Relaxed crystal structures

CdZr(AsO4)2 (I-4m2), relaxed in HSE06:
{"group": "I-4m2", "cell": {"a": 6.905, "c": 6.151}, "sites": [["Cd", "2a", 0, 0, 0], ["Zr", "2c", 0, 0.5, 0.25], ["As", "2b", 0, 0, 0.5], ["As", "2d", 0, 0.5, 0.75], ["O", "8i", 0.1922, 0, 0.6684], ["O", "8i", 0.3235, 0, 0.0611]]}

BiCd2O2(AsO4) (Cmc21), relaxed in HSE06:
{"group": "Cmc2_1", "cell": {"a": 8.691, "b": 12.285, "c": 5.456}, "sites": [["Bi", "4a", 0, 0.0903, 0.25], ["Cd", "8b", 0.3014, 0.1047, 0.7587], ["As", "4a", 0.5, 0.1878, 0.302], ["O", "8b", 0.1531, 0.0025, 0.5111], ["O", "4a", 0.5, 0.0706, 0.4688], ["O", "4a", 0.5, 0.1686, 0.9946], ["O", "8b", 0.3404, 0.2529, 0.3962]]}

Bi2CdHfO6 (R3), relaxed in r2SCAN:
{"group": "R3", "cell": {"a": 5.886, "c": 14.72}, "sites": [["Hf", "3a", 0, 0, 0.012], ["Cd", "3a", 0, 0, 0.5215], ["Bi", "3a", 0, 0, 0.3002], ["Bi", "3a", 0, 0, 0.7994], ["O", "9b", 0.2615, 0.346, 0.0706], ["O", "9b", 0.7533, 0.7213, 0.9085]]}

Bi2CdHfO6 (R3), relaxed in HSE06:
{"group": "R3", "cell": {"a": 5.898, "c": 14.924}, "sites": [["Hf", "3a", 0, 0, 0.012], ["Cd", "3a", 0, 0, 0.5232], ["Bi", "3a", 0, 0, 0.3059], ["Bi", "3a", 0, 0, 0.8051], ["O", "9b", 0.2556, 0.3473, 0.0696], ["O", "9b", 0.7587, 0.7208, 0.9089]]}

Pb2CdWO6 (R3), relaxed in HSE06:
{"group": "R3", "cell": {"a": 5.894, "c": 14.27}, "sites": [["W", "3a", 0, 0, 0.01], ["Cd", "3a", 0, 0, 0.5206], ["Pb", "3a", 0, 0, 0.2769], ["Pb", "3a", 0, 0, 0.7871], ["O", "9b", 0.2068, 0.3083, 0.0738], ["O", "9b", 0.7802, 0.7185, 0.9159]]}

Bi2CdSnO6 (R3), relaxed in r2SCAN:
{"group": "R3", "cell": {"a": 5.875, "c": 14.625}, "sites": [["Sn", "3a", 0, 0, 0.008], ["Cd", "3a", 0, 0, 0.5215], ["Bi", "3a", 0, 0, 0.2985], ["Bi", "3a", 0, 0, 0.7954], ["O", "9b", 0.2612, 0.3458, 0.0701], ["O", "9b", 0.7562, 0.7218, 0.9077]]}

Bi2CdSnO6 (Pc), relaxed in r2SCAN:
{"group": "Pn", "cell": {"a": 5.63, "b": 6.033, "c": 8.368, "beta": 87.54}, "sites": [["Sn", "2a", 0.5, 0.753, 0.008], ["Cd", "2a", 0.0011, 0.2446, 0.0236], ["Bi", "2a", 1.0109, 0.808, 0.2952], ["Bi", "2a", 0.0067, 0.6854, 0.7917], ["O", "2a", 0.1307, 0.1933, 0.2687], ["O", "2a", 0.8921, 0.2884, 0.7441], ["O", "2a", 0.6376, 0.076, 0.0278], ["O", "2a", 0.3226, 0.4712, 0.9362], ["O", "2a", 0.7038, 0.0667, 0.4371], ["O", "2a", 0.3215, 0.4055, 0.522]]}

Bi2CdTiO6 (R3), relaxed in HSE06:
{"group": "R3", "cell": {"a": 5.764, "c": 14.572}, "sites": [["Ti", "3a", 0, 0, 0.014], ["Cd", "3a", 0, 0, 0.5236], ["Bi", "3a", 0, 0, 0.3003], ["Bi", "3a", 0, 0, 0.8039], ["O", "9b", 0.2358, 0.3274, 0.0699], ["O", "9b", 0.7576, 0.7225, 0.9117]]}

Pb2CdTeO6 (R-3), relaxed in HSE06:
{"group": "R-3", "cell": {"a": 5.962, "c": 13.77}, "sites": [["Pb", "6c", 0, 0, 0.2627], ["Cd", "3a", 0, 0, 0], ["Te", "3b", 0, 0, 0.5], ["O", "18f", 0.0456, 0.4513, 0.2503]]}

Pb2CdWO6 (R-3), no spin, relaxed in HSE06:
{"group": "R-3", "cell": {"a": 5.933, "c": 13.723}, "sites": [["Pb", "6c", 0, 0, 0.2613], ["Cd", "3a", 0, 0, 0], ["W", "3b", 0, 0, 0.5], ["O", "18f", 0.0446, 0.4459, 0.249]]}

PbCdHf2O6 (R3), relaxed in r2SCAN:
{"group": "R3", "cell": {"a": 5.682, "c": 14.349}, "sites": [["Hf", "3a", 0, 0, 0.012], ["Hf", "3a", 0, 0, 0.5104], ["Pb", "3a", 0, 0, 0.2733], ["Cd", "3a", 0, 0, 0.7845], ["O", "9b", 0.2766, 0.3423, 0.0856], ["O", "9b", 0.7753, 0.677, 0.9188]]}

Bi2CdSnO6 (R3), relaxed in HSE06:
{"group": "R3", "cell": {"a": 5.875, "c": 14.816}, "sites": [["Sn", "3a", 0, 0, 0.008], ["Cd", "3a", 0, 0, 0.5228], ["Bi", "3a", 0, 0, 0.3035], ["Bi", "3a", 0, 0, 0.8008], ["O", "9b", 0.2559, 0.346, 0.0688], ["O", "9b", 0.7609, 0.7219, 0.9078]]}

Bi2CdGeO6 (Cc), relaxed in HSE06:
{"group": "Cc", "cell": {"a": 9.169, "b": 12.206, "c": 5.544, "beta": 85.92}, "sites": [["Bi", "4a", 0.995, 0.0913, 0.25], ["Bi", "4a", 0.3068, 0.1106, 0.7336], ["Cd", "4a", 0.686, 0.084, 0.7811], ["Ge", "4a", 0.5197, 0.1906, 0.2959], ["O", "4a", 0.1436, 0.0216, 0.5364], ["O", "4a", 0.8535, -0.0033, 0.5102], ["O", "4a", 0.5512, 0.066, 0.441], ["O", "4a", 0.518, 0.1889, 0.9829], ["O", "4a", 0.3489, 0.23, 0.4439], ["O", "4a", 0.6497, 0.2824, 0.4011]]}

Bi2CdZrO6 (R3), relaxed in HSE06:
{"group": "R3", "cell": {"a": 5.909, "c": 14.953}, "sites": [["Zr", "3a", 0, 0, 0.013], ["Cd", "3a", 0, 0, 0.523], ["Bi", "3a", 0, 0, 0.3057], ["Bi", "3a", 0, 0, 0.806], ["O", "9b", 0.2564, 0.3485, 0.0694], ["O", "9b", 0.7575, 0.7203, 0.9085]]}

Bi2CdHfO6 (Pc), relaxed in HSE06:
{"group": "Pn", "cell": {"a": 5.626, "b": 5.994, "c": 8.652, "beta": 88.09}, "sites": [["Hf", "2a", 0.5, 0.7491, 0.01], ["Cd", "2a", 0.0117, 0.2455, 0.0264], ["Bi", "2a", 0.0244, 0.8147, 0.3], ["Bi", "2a", 0.0091, 0.6881, 0.7995], ["O", "2a", 0.1295, 0.1865, 0.2673], ["O", "2a", 0.8962, 0.2861, 0.7359], ["O", "2a", 0.6478, 0.0791, 0.0188], ["O", "2a", 0.3174, 0.4775, 0.9321], ["O", "2a", 0.7069, 0.0636, 0.4343], ["O", "2a", 0.3228, 0.4095, 0.5098]]}

Bi2CdHfO6 (R3), relaxed in HSE06:
{"group": "R3", "cell": {"a": 5.519, "c": 20.813}, "sites": [["Hf", "3a", 0, 0, 0.3333], ["Cd", "3a", 0, 0, 0.6653], ["Bi", "3a", 0, 0, 0.1026], ["Bi", "3a", 0, 0, 0.8964], ["O", "9b", 0.316, 0.9709, 0.0561], ["O", "9b", 0.0317, 0.6856, 0.9426]]}
